Relaxed structures from a DFT study of interstitial O in amorphous In-Ga oxide (In:Ga = 1:5)

They can include metastable forms and reference structures, such as a clean host or a free molecule. Learned potentials proposed many of the starting structures, and made any amorphous part.

A periodic cell (Ga60In12O109), relaxed in r2SCAN:
181
Lattice="13.1346 0 0 0 13.1346 0 0 0 13.1346" pbc="T T T"
O 6.776 9.659 0.181
O 9.281 1.853 0.257
Ga 0.28 6.362 0.351
O 1.125 12.69 0.445
O 11.916 10.762 0.646
Ga 10.368 7.518 0.688
O 9.393 9.097 0.666
Ga 2.483 9.689 0.749
O 7.744 4.554 0.997
Ga 3.223 2.167 1.136
Ga 0.043 3.197 1.104
O 8.876 11.604 1.057
O 4.799 7.241 1.214
O 2.352 7.876 1.242
O 6.884 0.693 1.38
O 13.055 5 1.526
O 0.907 7.702 1.5
In 6.462 2.92 1.561
O 11.971 2.029 1.695
Ga 10.213 2.113 1.819
In 5.685 9.049 1.842
Ga 5.21 12.814 1.85
O 3.53 0.451 1.859
O 1.603 2.534 1.913
O 4.431 3.281 1.919
Ga 1.994 12.557 2.018
O 9.889 6.371 2.063
O 11.591 8.19 2.125
Ga 8.267 12.864 2.221
Ga 8.704 10.142 2.253
O 2.362 10.722 2.26
Ga 11.858 9.995 2.354
O 5.418 11.054 2.421
Ga 8.739 5.035 2.46
Ga 3.469 7.162 2.68
O 2.7 5.494 2.84
O 7.585 8.782 2.849
O 9.799 3.608 2.886
O 9.538 0.79 2.986
O 10.266 10.438 3.261
O 1.272 0.112 3.531
Ga 3.844 4.15 3.478
In 0.716 5.387 3.485
Ga 10.897 7.165 3.463
O 4.63 8.356 3.502
O 7.883 11.564 3.532
O 6.76 3.085 3.642
O 13.05 10.322 3.616
O 5.604 0.158 3.695
Ga 1.299 2.033 3.711
O 7.817 5.847 3.846
Ga 1.635 9.836 3.753
O 2.056 8.061 3.936
O 0.095 3.416 4.088
Ga 6.126 11.547 4.12
O 11.894 5.844 4.169
O 2.927 2.795 4.343
Ga 7.986 7.68 4.298
O 4.949 5.255 4.356
In 11.152 3.893 4.476
Ga 6.608 4.67 4.649
O 9.783 7.984 4.65
Ga 9.807 0.768 4.837
In 6.253 1.511 5.124
O 11.228 1.86 5.122
Ga 10.083 10.579 5.092
Ga 5.021 8.655 5.254
O 5.101 10.536 5.337
Ga 1.505 12.606 5.307
O 1.876 10.726 5.367
O 1.216 5.884 5.467
O 1.161 1.411 5.626
O 8.311 1.606 5.558
O 6.701 7.957 5.578
Ga 2.094 7.474 5.697
O 9.802 12.313 5.721
O 3.266 0.035 5.891
O 9.665 4.443 5.893
O 11.512 9.69 5.958
Ga 3.099 2.013 6.052
Ga 12.753 2.221 6.155
O 3.826 7.696 6.234
O 13.033 12.086 6.208
O 6.349 12.633 6.157
O 4.863 2.451 6.35
O 8.682 9.977 6.255
Ga 0.187 10.174 6.347
O 7.063 4.167 6.401
Ga 4.582 12.008 6.454
Ga 8.601 3.105 6.59
O 12.223 3.909 6.725
Ga 13.015 5.637 6.736
Ga 10.537 8.312 6.701
O 1.081 8.517 6.814
O 11.528 6.711 6.914
O 9.054 7.225 7.041
In 8.11 11.857 7.029
Ga 9.999 5.669 7.23
O 3.781 5.212 7.385
O 2.23 2.865 7.538
In 7.489 8.487 7.506
O 12.48 1.452 7.826
In 5.475 4.039 7.785
Ga 12.825 12.77 7.88
O 9.477 2.319 8.012
Ga 4.325 6.999 7.953
O 5.466 8.605 8.068
O 6.704 1.879 8.249
O 0.82 5.645 8.226
O 4.318 11.396 8.155
Ga 2.293 4.63 8.252
O 0.117 10.187 8.299
O 10.373 9.225 8.521
O 1.402 12.888 8.517
In 11.398 3.002 8.737
O 5.78 6.01 8.713
Ga 1.47 8.794 8.698
O 7.291 10.48 8.742
O 3.668 0.755 8.79
Ga 1.994 1.53 8.786
O 10.055 4.793 8.826
O 2.846 7.463 8.95
O 11.474 12.133 8.947
O 8.532 12.737 8.861
Ga 5.437 10.172 8.986
Ga 8.274 1.42 9.068
Ga 11.709 10.305 9.24
Ga 5.226 1.534 9.288
Ga 2.859 11.985 9.291
O 7.999 7.531 9.421
O 2.46 10.135 9.662
O 4.981 3.315 9.76
Ga 9.543 8.314 9.907
O 2.342 4.746 10.118
O 1.115 2.199 10.19
O 12.286 4.258 10.209
Ga 6.712 6.483 10.18
O 0.676 7.882 10.185
Ga 8.249 11.399 10.201
Ga 10.805 5.293 10.439
O 10.868 7.117 10.364
O 10.984 1.725 10.535
Ga 2.091 6.587 10.548
Ga 11.223 13.049 10.55
O 4.938 10.269 10.724
O 5.514 0.588 10.798
O 8.253 1.78 10.865
Ga 0.838 3.992 11.011
O 11.695 9.794 11.035
O 7.139 4.893 11.082
O 8.798 9.531 11.135
O 2.664 12.566 11.062
Ga 12.314 8.047 11.166
O 9.816 12.061 11.151
Ga 3.209 9.534 11.263
Ga 5.505 3.889 11.45
O 12.744 12.635 11.491
O 3.26 7.683 11.586
O 7.206 11.825 11.627
Ga 9.755 2.441 11.731
O 6.26 7.504 11.68
O 9.87 4.331 11.793
Ga 4.059 0.282 11.858
In 1.132 0.977 11.91
O 0.992 5.758 11.948
O 4.472 5.122 12.221
In 7.068 0.721 12.27
Ga 5.722 10.846 12.329
Ga 7.799 8.448 12.393
O 1.405 9.961 12.431
O 3.122 1.731 12.509
O 0.44 2.917 12.5
Ga 8.31 5.15 12.469
Ga 4.656 6.867 12.553
O 8.88 6.907 12.605
O 6.085 2.596 12.674
In 10.109 10.716 12.656
Ga 0.186 11.332 12.692
O 11.898 7.226 12.778
O 4.064 9.883 13.02
O 5.096 12.468 13.087

A periodic cell (Ga60In12O109), relaxed in HSE06:
181
Lattice="13.1346 0 0 0 13.1346 0 0 0 13.1346" pbc="T T T"
O 9.31 1.851 0.245
O 6.666 9.611 0.156
Ga 0.261 6.322 0.341
O 1.089 12.71 0.465
Ga 2.339 9.697 0.628
Ga 10.35 7.552 0.678
O 9.322 9.104 0.669
O 11.7 10.932 0.695
O 7.758 4.553 0.985
Ga 0.042 3.164 1.103
O 8.758 11.594 1.081
Ga 3.222 2.163 1.156
O 4.773 7.3 1.207
O 2.296 7.895 1.25
O 6.863 0.699 1.387
O 13.049 4.962 1.515
In 6.454 2.936 1.557
O 0.929 7.571 1.552
O 11.975 2.017 1.731
O 3.529 0.436 1.843
Ga 10.218 2.097 1.814
O 1.608 2.545 1.926
O 4.431 3.269 1.942
In 5.71 9.038 1.902
Ga 5.204 12.802 1.852
O 9.897 6.38 2.042
Ga 1.995 12.54 2.013
O 11.536 8.257 2.113
O 2.389 10.711 2.195
Ga 11.792 10.059 2.334
Ga 8.685 10.155 2.298
Ga 8.224 12.873 2.256
Ga 8.759 5.039 2.439
O 5.417 11.044 2.428
Ga 3.442 7.208 2.669
O 9.812 3.609 2.864
O 2.717 5.522 2.867
O 7.591 8.779 2.871
O 9.523 0.787 2.985
O 10.233 10.466 3.297
Ga 10.902 7.182 3.437
O 1.302 0.123 3.531
Ga 3.845 4.163 3.488
In 0.721 5.392 3.456
O 4.661 8.317 3.531
O 13.06 10.41 3.498
O 6.783 3.069 3.627
O 7.854 11.578 3.568
O 5.587 0.151 3.702
Ga 1.303 2.041 3.719
Ga 1.617 9.873 3.692
O 7.832 5.834 3.833
O 2.075 8.119 3.935
O 0.103 3.431 4.098
O 11.896 5.847 4.112
Ga 6.099 11.545 4.134
Ga 8.009 7.661 4.306
O 2.924 2.807 4.355
In 11.167 3.903 4.437
O 4.973 5.218 4.381
Ga 6.632 4.648 4.637
O 9.798 7.977 4.641
Ga 9.815 0.774 4.831
In 6.26 1.506 5.11
O 11.22 1.885 5.122
Ga 10.109 10.585 5.127
Ga 5.042 8.64 5.283
O 1.84 10.735 5.325
Ga 1.496 12.614 5.3
O 1.197 5.936 5.428
O 5.088 10.532 5.352
O 1.152 1.417 5.624
O 8.312 1.6 5.557
O 6.736 7.97 5.58
Ga 2.102 7.505 5.681
O 9.816 12.327 5.726
O 3.254 0.033 5.907
O 9.704 4.434 5.882
Ga 3.113 2.011 6.05
O 11.553 9.681 5.951
Ga 12.748 2.234 6.151
O 3.833 7.672 6.236
O 13.051 12.086 6.241
O 6.343 12.629 6.163
O 4.881 2.44 6.335
O 8.711 9.992 6.272
O 7.087 4.156 6.391
Ga 0.221 10.184 6.38
Ga 4.576 12.017 6.463
Ga 8.625 3.106 6.568
O 12.256 3.918 6.749
Ga 13.054 5.633 6.734
Ga 10.584 8.306 6.716
O 1.132 8.544 6.836
O 11.566 6.705 6.901
O 9.097 7.218 7.026
In 8.119 11.872 7.008
Ga 10.042 5.664 7.211
O 3.819 5.189 7.417
O 2.253 2.845 7.549
In 7.546 8.475 7.498
O 12.468 1.46 7.819
In 5.514 4.023 7.785
Ga 4.348 6.983 7.949
Ga 12.832 12.791 7.897
O 9.464 2.347 8.018
O 5.512 8.601 8.007
O 0.905 5.686 8.19
O 4.321 11.391 8.164
O 6.688 1.907 8.276
Ga 2.325 4.605 8.26
O 0.138 10.175 8.329
O 10.396 9.208 8.514
O 1.409 12.884 8.539
In 11.392 3.004 8.733
O 5.818 6.009 8.698
Ga 1.487 8.784 8.72
O 7.331 10.496 8.702
O 3.685 0.745 8.797
Ga 2.018 1.517 8.802
O 10.094 4.811 8.815
O 8.505 12.763 8.836
Ga 5.494 10.173 8.904
O 2.906 7.493 8.993
O 11.493 12.134 8.96
Ga 8.265 1.442 9.066
Ga 11.714 10.304 9.241
Ga 5.221 1.542 9.316
Ga 2.86 11.977 9.316
O 8.046 7.538 9.421
O 2.501 10.116 9.7
O 4.99 3.327 9.77
Ga 9.588 8.328 9.942
O 2.336 4.727 10.121
O 1.138 2.181 10.202
O 12.302 4.248 10.189
Ga 6.76 6.473 10.158
O 0.694 7.877 10.201
Ga 8.226 11.425 10.173
Ga 10.84 5.31 10.428
O 10.909 7.129 10.398
O 10.952 1.728 10.509
Ga 2.076 6.557 10.542
Ga 11.199 13.055 10.551
O 5.102 10.133 10.665
O 5.499 0.597 10.825
O 8.244 1.772 10.869
Ga 0.834 3.963 11.016
O 11.608 9.78 11.012
O 7.157 4.886 11.075
Ga 3.427 9.367 11.109
O 8.758 9.529 11.139
O 9.784 12.063 11.124
O 2.663 12.589 11.065
Ga 12.356 8.108 11.223
Ga 5.536 3.874 11.457
O 12.693 12.678 11.528
O 3.298 7.587 11.59
O 7.195 11.828 11.619
Ga 9.746 2.452 11.718
O 6.265 7.447 11.674
O 9.878 4.338 11.768
Ga 4.049 0.283 11.887
In 1.13 0.959 11.913
O 0.977 5.731 11.939
In 7.063 0.717 12.274
O 4.524 5.049 12.328
Ga 5.701 10.846 12.304
Ga 7.766 8.441 12.388
O 3.112 1.723 12.535
O 0.424 2.888 12.499
Ga 8.328 5.157 12.46
Ga 4.692 6.798 12.581
O 8.873 6.916 12.599
O 0.978 9.867 12.605
O 6.113 2.586 12.681
In 9.966 10.752 12.666
O 11.903 7.242 12.801
O 3.871 9.98 12.831
Ga 0.03 11.397 12.79
O 5.094 12.447 13.088

A periodic cell (Ga60In12O109, charge -1, net moment 1 μB), relaxed in r2SCAN:
181
Lattice="13.1346 0 0 0 13.1346 0 0 0 13.1346" pbc="T T T"
O 9.4 1.801 0.203
O 6.628 9.529 0.18
Ga 0.597 6.48 0.403
O 1.01 12.542 0.428
O 11.532 11.054 0.536
Ga 2.188 9.408 0.56
Ga 10.493 7.579 0.742
O 9.327 9.081 0.709
O 7.768 4.619 0.982
Ga 0.1 3.332 1.145
O 8.644 11.578 1.092
O 4.622 7.331 1.151
O 1.859 7.652 1.165
Ga 3.164 1.949 1.27
O 6.844 0.699 1.398
In 6.464 2.946 1.559
O 0.186 5.135 1.588
O 3.366 0.179 1.841
Ga 10.135 2.193 1.811
In 5.638 8.998 1.944
Ga 5.111 12.735 1.879
O 1.554 2.492 1.973
O 4.413 3.088 1.981
O 11.857 2.615 2.07
O 11.674 8.424 2.057
Ga 1.736 12.161 2.064
O 10.077 6.469 2.152
Ga 11.737 10.256 2.19
O 2.429 10.362 2.155
Ga 8.66 10.136 2.302
Ga 8.193 12.883 2.285
Ga 8.813 5.211 2.393
Ga 3.257 7.174 2.513
O 5.475 11.007 2.453
O 0.114 10.935 2.834
O 9.571 0.777 2.943
O 9.543 3.61 2.903
O 2.764 5.42 2.874
O 7.567 8.788 2.926
O 10.243 10.533 3.269
O 1.311 0.07 3.535
Ga 3.905 4.079 3.506
O 4.527 8.23 3.504
O 6.746 3.05 3.636
In 0.827 5.319 3.639
Ga 11.309 7.445 3.593
Ga 1.264 9.668 3.587
O 7.886 11.609 3.637
O 5.544 0.134 3.693
Ga 1.334 1.956 3.762
O 7.847 5.888 3.824
O 1.936 7.914 3.841
O 11.968 5.808 4.099
In 11.185 3.86 4.181
Ga 6.115 11.541 4.164
O 0.182 3.37 4.322
Ga 8.11 7.678 4.349
O 2.956 2.729 4.374
O 4.995 5.151 4.434
O 12.83 8.563 4.455
Ga 6.69 4.656 4.62
O 9.907 8.087 4.644
Ga 9.847 0.775 4.808
In 6.238 1.51 5.1
O 11.218 1.927 5.12
Ga 10.057 10.583 5.104
Ga 5.055 8.574 5.214
O 1.692 10.585 5.16
Ga 1.484 12.508 5.266
O 5.107 10.472 5.352
O 8.318 1.557 5.545
O 1.302 5.842 5.598
O 6.753 7.94 5.57
O 1.17 1.338 5.669
Ga 2.122 7.482 5.664
O 9.847 12.334 5.722
O 9.812 4.413 5.82
O 3.228 13.049 5.915
O 11.488 9.773 6.036
Ga 3.081 1.926 6.084
Ga 12.799 2.334 6.116
O 6.321 12.615 6.131
O 3.856 7.651 6.225
O 8.655 9.998 6.239
O 13.065 12.003 6.217
O 4.848 2.369 6.377
O 7.137 4.113 6.362
Ga 0.224 10.064 6.368
Ga 8.709 3.102 6.484
Ga 4.58 11.946 6.46
Ga 10.568 8.287 6.678
O 12.323 3.947 6.916
Ga 13.097 5.659 6.871
O 11.602 6.732 6.924
O 9.083 7.153 6.913
O 1.207 8.491 6.882
In 8.117 11.901 6.967
Ga 10.096 5.63 7.179
O 3.844 5.148 7.432
In 7.575 8.438 7.509
O 2.218 2.823 7.569
O 12.485 1.46 7.777
In 5.554 3.968 7.778
Ga 12.812 12.789 7.823
Ga 4.38 6.944 7.939
O 9.466 2.4 8.01
O 5.545 8.555 8.05
O 4.343 11.374 8.184
O 6.643 1.923 8.291
Ga 2.353 4.567 8.292
O 0.96 5.72 8.334
O 0.139 10.116 8.319
O 10.356 9.162 8.502
O 1.368 12.852 8.555
In 11.435 3.028 8.735
O 5.882 5.971 8.668
Ga 1.516 8.752 8.735
O 7.339 10.496 8.694
O 3.643 0.727 8.81
Ga 1.951 1.493 8.821
O 10.162 4.874 8.839
O 8.446 12.821 8.789
Ga 5.507 10.142 8.914
O 11.448 12.108 8.86
Ga 8.252 1.505 9.046
O 2.97 7.479 9.008
Ga 11.692 10.276 9.177
Ga 5.18 1.522 9.35
Ga 2.849 11.969 9.313
O 8.137 7.484 9.41
O 2.517 10.101 9.685
O 4.974 3.31 9.802
Ga 9.664 8.29 10.009
Ga 6.824 6.44 10.133
Ga 8.192 11.479 10.106
O 12.349 4.241 10.236
O 2.401 4.647 10.156
O 0.744 7.878 10.229
O 1.133 2.152 10.266
O 10.963 1.717 10.457
Ga 10.942 5.377 10.455
Ga 2.074 6.495 10.498
Ga 11.19 13.037 10.455
O 11.021 7.188 10.554
O 5.131 10.08 10.686
O 5.483 0.545 10.845
O 8.248 1.765 10.864
O 7.209 4.846 11.046
O 11.611 9.853 10.978
O 9.748 12.081 11.034
Ga 0.865 3.936 11.076
Ga 3.444 9.302 11.068
O 2.646 12.541 11.075
O 8.744 9.469 11.17
Ga 12.561 8.319 11.412
O 12.695 12.664 11.418
Ga 5.579 3.855 11.461
O 3.308 7.521 11.568
O 7.23 11.775 11.638
Ga 9.775 2.458 11.671
O 6.313 7.388 11.676
O 9.932 4.332 11.762
Ga 4.031 0.207 11.922
In 1.121 0.902 11.967
O 1.06 5.69 11.966
In 7.07 0.686 12.291
Ga 5.718 10.789 12.316
O 4.603 4.994 12.421
Ga 8.375 5.146 12.442
Ga 7.803 8.375 12.448
Ga 4.707 6.762 12.545
O 3.098 1.644 12.603
O 0.361 2.853 12.566
O 8.956 6.888 12.647
O 0.737 9.672 12.552
In 9.78 10.775 12.611
O 6.179 2.577 12.676
Ga 13.054 11.322 12.652
O 3.702 9.931 12.792
O 12.127 7.302 12.914
O 5.11 12.376 13.104

A periodic cell (Ga60In12O109, charge -1, net moment 1 μB), relaxed in HSE06:
181
Lattice="13.1346 0 0 0 13.1346 0 0 0 13.1346" pbc="T T T"
O 9.35 1.833 0.233
O 6.627 9.524 0.177
Ga 0.581 6.444 0.397
O 1.036 12.54 0.414
O 11.525 11.063 0.538
Ga 2.153 9.393 0.563
Ga 10.494 7.593 0.746
O 9.329 9.092 0.707
O 7.824 4.593 1.017
Ga 0.112 3.272 1.118
O 4.595 7.359 1.14
O 8.656 11.578 1.098
O 1.832 7.634 1.158
Ga 3.188 1.943 1.263
O 6.823 0.681 1.387
In 6.484 2.945 1.564
O 0.144 5.085 1.562
O 3.378 0.178 1.845
Ga 10.215 2.149 1.812
O 11.976 2.223 1.801
In 5.639 8.993 1.94
Ga 5.11 12.717 1.873
O 1.607 2.529 1.97
O 4.44 3.074 1.99
O 11.661 8.446 2.06
O 2.401 10.368 2.145
Ga 1.738 12.172 2.057
O 10.071 6.507 2.169
Ga 11.723 10.276 2.197
Ga 8.659 10.136 2.308
Ga 8.182 12.882 2.277
Ga 8.881 5.18 2.415
Ga 3.24 7.189 2.515
O 5.462 10.994 2.457
O 0.102 10.946 2.837
O 9.785 3.651 2.869
O 2.738 5.435 2.873
O 7.567 8.778 2.913
O 9.518 0.804 2.963
O 10.232 10.529 3.286
O 1.322 0.076 3.529
Ga 3.877 4.086 3.478
O 4.551 8.211 3.498
O 6.822 3.037 3.626
In 0.797 5.279 3.601
Ga 11.279 7.455 3.581
Ga 1.263 9.693 3.586
O 7.868 11.599 3.617
O 5.554 0.126 3.69
Ga 1.311 1.962 3.733
O 7.887 5.856 3.835
O 1.955 7.958 3.837
O 11.969 5.838 4.111
O 0.112 3.354 4.22
Ga 6.107 11.531 4.159
Ga 8.103 7.665 4.333
O 2.919 2.76 4.373
In 11.154 3.941 4.412
O 5.012 5.13 4.372
O 12.821 8.57 4.442
Ga 6.694 4.639 4.607
O 9.892 8.081 4.656
Ga 9.807 0.793 4.815
In 6.237 1.503 5.081
O 11.183 1.928 5.14
Ga 10.049 10.598 5.122
Ga 5.053 8.571 5.206
O 1.666 10.606 5.163
O 5.095 10.475 5.346
Ga 1.474 12.523 5.262
O 1.279 5.861 5.547
O 1.151 1.356 5.644
O 8.294 1.576 5.576
Ga 2.115 7.492 5.646
O 6.76 7.957 5.564
O 9.806 12.347 5.717
O 9.724 4.445 5.899
O 3.217 13.062 5.914
O 11.482 9.785 6.038
Ga 3.084 1.939 6.06
Ga 12.77 2.28 6.117
O 6.316 12.608 6.131
O 3.853 7.651 6.218
O 13.067 12.027 6.237
O 4.857 2.365 6.349
O 8.65 10.017 6.264
O 7.091 4.123 6.371
Ga 0.216 10.082 6.376
Ga 8.643 3.106 6.545
Ga 4.572 11.953 6.453
Ga 10.572 8.3 6.681
O 12.271 3.939 6.804
Ga 13.073 5.654 6.808
O 11.58 6.726 6.919
O 9.08 7.188 6.944
O 1.201 8.5 6.867
In 8.099 11.907 6.976
Ga 10.062 5.668 7.238
O 3.845 5.145 7.423
In 7.568 8.459 7.508
O 2.245 2.81 7.56
O 12.468 1.469 7.791
In 5.531 3.968 7.787
Ga 12.831 12.799 7.85
Ga 4.375 6.944 7.935
O 9.452 2.414 8.04
O 5.548 8.558 8.059
O 4.342 11.367 8.172
O 6.652 1.931 8.311
Ga 2.341 4.572 8.262
O 0.905 5.65 8.284
O 0.143 10.116 8.318
O 10.372 9.159 8.51
O 1.399 12.864 8.538
In 11.424 3.032 8.737
O 5.859 5.97 8.694
Ga 1.511 8.743 8.725
O 7.33 10.509 8.712
O 3.683 0.722 8.819
Ga 2.006 1.491 8.823
O 8.447 12.819 8.789
O 10.175 4.871 8.862
Ga 5.502 10.145 8.922
O 11.478 12.114 8.885
O 2.93 7.442 8.967
Ga 8.254 1.497 9.069
Ga 11.7 10.276 9.183
Ga 2.855 11.956 9.303
Ga 5.201 1.528 9.378
O 8.133 7.498 9.414
O 2.532 10.085 9.667
O 4.996 3.315 9.814
Ga 9.671 8.29 10.013
O 2.392 4.667 10.122
Ga 6.827 6.45 10.14
Ga 8.199 11.487 10.111
O 1.164 2.143 10.248
O 12.348 4.219 10.235
O 0.743 7.878 10.227
O 10.948 1.716 10.471
Ga 10.954 5.367 10.479
Ga 2.082 6.505 10.5
Ga 11.197 13.04 10.474
O 11.01 7.175 10.569
O 5.121 10.109 10.694
O 5.494 0.559 10.875
O 8.256 1.754 10.879
Ga 0.887 3.936 11.049
O 11.606 9.837 10.971
O 9.764 12.061 11.03
O 7.218 4.869 11.073
Ga 3.437 9.323 11.081
O 2.656 12.536 11.055
O 8.751 9.465 11.181
Ga 12.574 8.329 11.426
O 12.703 12.677 11.431
Ga 5.592 3.874 11.473
O 3.341 7.527 11.521
O 7.249 11.8 11.642
Ga 9.774 2.451 11.703
O 6.32 7.396 11.681
O 9.934 4.327 11.773
Ga 4.035 0.176 11.924
In 1.137 0.909 11.957
O 1.065 5.695 11.95
In 7.075 0.712 12.303
Ga 5.762 10.798 12.305
O 4.612 5.012 12.421
O 0.462 2.866 12.536
Ga 8.389 5.144 12.468
Ga 4.708 6.778 12.541
Ga 7.812 8.373 12.453
O 3.12 1.613 12.607
O 0.707 9.677 12.557
In 9.779 10.777 12.618
O 6.203 2.604 12.688
O 8.953 6.887 12.676
Ga 13.052 11.34 12.67
O 3.655 9.918 12.798
O 12.126 7.302 12.921
O 5.098 12.341 13.104

A periodic cell (Ga60In12O109, charge -2), relaxed in r2SCAN:
181
Lattice="13.1346 0 0 0 13.1346 0 0 0 13.1346" pbc="T T T"
O 6.617 9.505 0.112
O 9.402 1.817 0.22
Ga 0.672 6.492 0.398
O 1.041 12.561 0.432
Ga 2.247 9.409 0.556
O 11.594 11.008 0.588
O 9.553 9.047 0.837
O 7.69 4.587 0.94
Ga 10.718 7.617 0.953
O 4.658 7.325 1.116
O 8.698 11.512 1.087
Ga 0.102 3.359 1.151
O 1.93 7.652 1.157
Ga 3.148 1.932 1.282
O 6.861 0.657 1.375
In 6.449 2.907 1.534
O 0.27 5.151 1.586
O 10.192 6.06 1.616
Ga 10.119 2.212 1.832
O 3.377 0.175 1.863
In 5.754 8.954 1.929
Ga 5.117 12.713 1.871
O 1.537 2.488 1.977
O 4.408 3.062 1.99
O 11.83 2.71 2.087
O 2.509 10.361 2.139
Ga 1.743 12.147 2.08
Ga 8.227 12.84 2.247
Ga 8.821 5.181 2.293
O 11.793 8.392 2.3
Ga 8.791 10.101 2.324
Ga 11.801 10.262 2.27
O 5.534 10.98 2.409
Ga 3.335 7.176 2.528
O 0.221 10.95 2.793
O 9.588 0.756 2.927
O 9.485 3.588 2.946
O 2.812 5.419 2.885
O 7.665 8.777 2.941
O 10.317 10.568 3.354
O 1.311 0.097 3.531
Ga 3.937 4.072 3.514
O 4.678 8.18 3.488
O 6.739 3.028 3.61
In 0.867 5.353 3.641
Ga 1.35 9.668 3.624
O 7.926 11.606 3.633
O 5.559 0.101 3.686
Ga 1.319 1.976 3.773
O 7.941 5.896 3.772
O 2.069 7.91 3.817
Ga 11.66 7.72 4.023
In 11.195 3.933 4.12
O 12.006 5.913 4.09
Ga 6.157 11.51 4.131
O 0.172 3.418 4.32
O 2.941 2.756 4.387
O 5.057 5.141 4.415
Ga 8.193 7.671 4.376
Ga 6.76 4.653 4.566
O 12.952 8.903 4.637
O 9.971 8.136 4.714
Ga 9.843 0.774 4.798
In 6.241 1.498 5.087
O 11.195 1.968 5.093
Ga 5.124 8.551 5.211
O 1.822 10.634 5.156
Ga 10.024 10.575 5.193
O 5.156 10.46 5.334
Ga 1.49 12.498 5.251
O 8.32 1.572 5.528
O 1.299 5.883 5.615
Ga 2.154 7.514 5.642
O 6.81 7.884 5.577
O 1.141 1.353 5.666
O 9.857 4.426 5.817
O 9.809 12.357 5.754
O 3.229 13.084 5.899
Ga 3.071 1.927 6.083
Ga 12.76 2.337 6.112
O 6.301 12.645 6.15
O 3.9 7.621 6.19
Ga 0.143 9.983 6.243
O 8.539 10.026 6.249
O 13.051 11.958 6.161
O 7.168 4.112 6.319
O 4.845 2.382 6.354
O 11.312 9.9 6.354
Ga 4.564 11.942 6.413
Ga 8.74 3.108 6.462
Ga 13.131 5.666 6.916
O 11.636 6.762 6.931
Ga 10.551 8.325 6.876
O 1.273 8.517 6.882
O 12.358 3.95 6.966
O 9.1 7.152 6.974
In 8.08 11.926 7.006
Ga 10.135 5.633 7.176
O 3.817 5.141 7.432
In 7.568 8.442 7.533
O 2.198 2.813 7.57
In 5.554 3.967 7.715
O 12.436 1.415 7.75
Ga 12.765 12.723 7.78
Ga 4.368 6.946 7.913
O 9.444 2.407 8.017
O 5.53 8.566 8.014
O 4.309 11.371 8.14
O 6.626 1.921 8.284
Ga 2.367 4.529 8.325
O 0.087 10.088 8.292
O 0.994 5.726 8.386
O 5.916 5.963 8.534
O 1.323 12.83 8.525
In 11.421 2.995 8.748
Ga 1.498 8.803 8.713
O 10.289 9.109 8.659
O 7.316 10.504 8.71
O 3.598 0.726 8.776
Ga 1.889 1.467 8.798
O 10.177 4.885 8.837
O 8.443 12.814 8.841
Ga 5.484 10.155 8.879
O 11.426 12.088 8.888
O 2.998 7.515 9.032
Ga 8.229 1.501 9.056
Ga 11.665 10.249 9.191
Ga 5.136 1.53 9.31
Ga 2.826 11.977 9.285
O 8.07 7.487 9.458
O 2.49 10.123 9.68
O 4.926 3.318 9.76
Ga 6.76 6.366 10.074
Ga 9.615 8.194 10.147
O 12.322 4.21 10.246
O 2.393 4.629 10.184
O 0.698 7.9 10.179
Ga 8.18 11.434 10.156
O 1.093 2.144 10.253
Ga 1.988 6.491 10.43
O 10.918 1.695 10.467
Ga 10.926 5.357 10.48
Ga 11.151 13.009 10.485
O 5.102 10.065 10.641
O 11.03 7.159 10.659
O 5.428 0.554 10.807
O 8.208 1.769 10.876
O 7.106 4.811 11.036
Ga 3.43 9.253 11.014
O 11.608 9.873 11.026
O 2.612 12.566 11.047
Ga 0.841 3.927 11.081
O 9.721 12.055 11.106
O 8.683 9.498 11.171
Ga 5.493 3.823 11.455
O 6.028 7.402 11.464
Ga 12.619 8.38 11.453
O 12.661 12.671 11.459
O 3.143 7.518 11.607
O 7.136 11.767 11.621
Ga 9.736 2.461 11.682
O 9.856 4.336 11.732
Ga 3.993 0.228 11.905
O 0.976 5.697 11.923
In 1.093 0.908 11.967
Ga 7.524 8.332 12.177
In 7.015 0.656 12.26
Ga 5.614 10.776 12.309
O 4.505 4.953 12.424
Ga 8.309 5.175 12.417
O 8.687 6.952 12.372
Ga 4.568 6.725 12.515
O 0.816 9.708 12.518
O 3.063 1.654 12.609
O 0.34 2.855 12.574
In 9.856 10.658 12.626
O 6.087 2.527 12.662
O 3.743 9.921 12.735
Ga 13.085 11.333 12.684
O 12.256 7.45 13.008
O 5.062 12.394 13.091
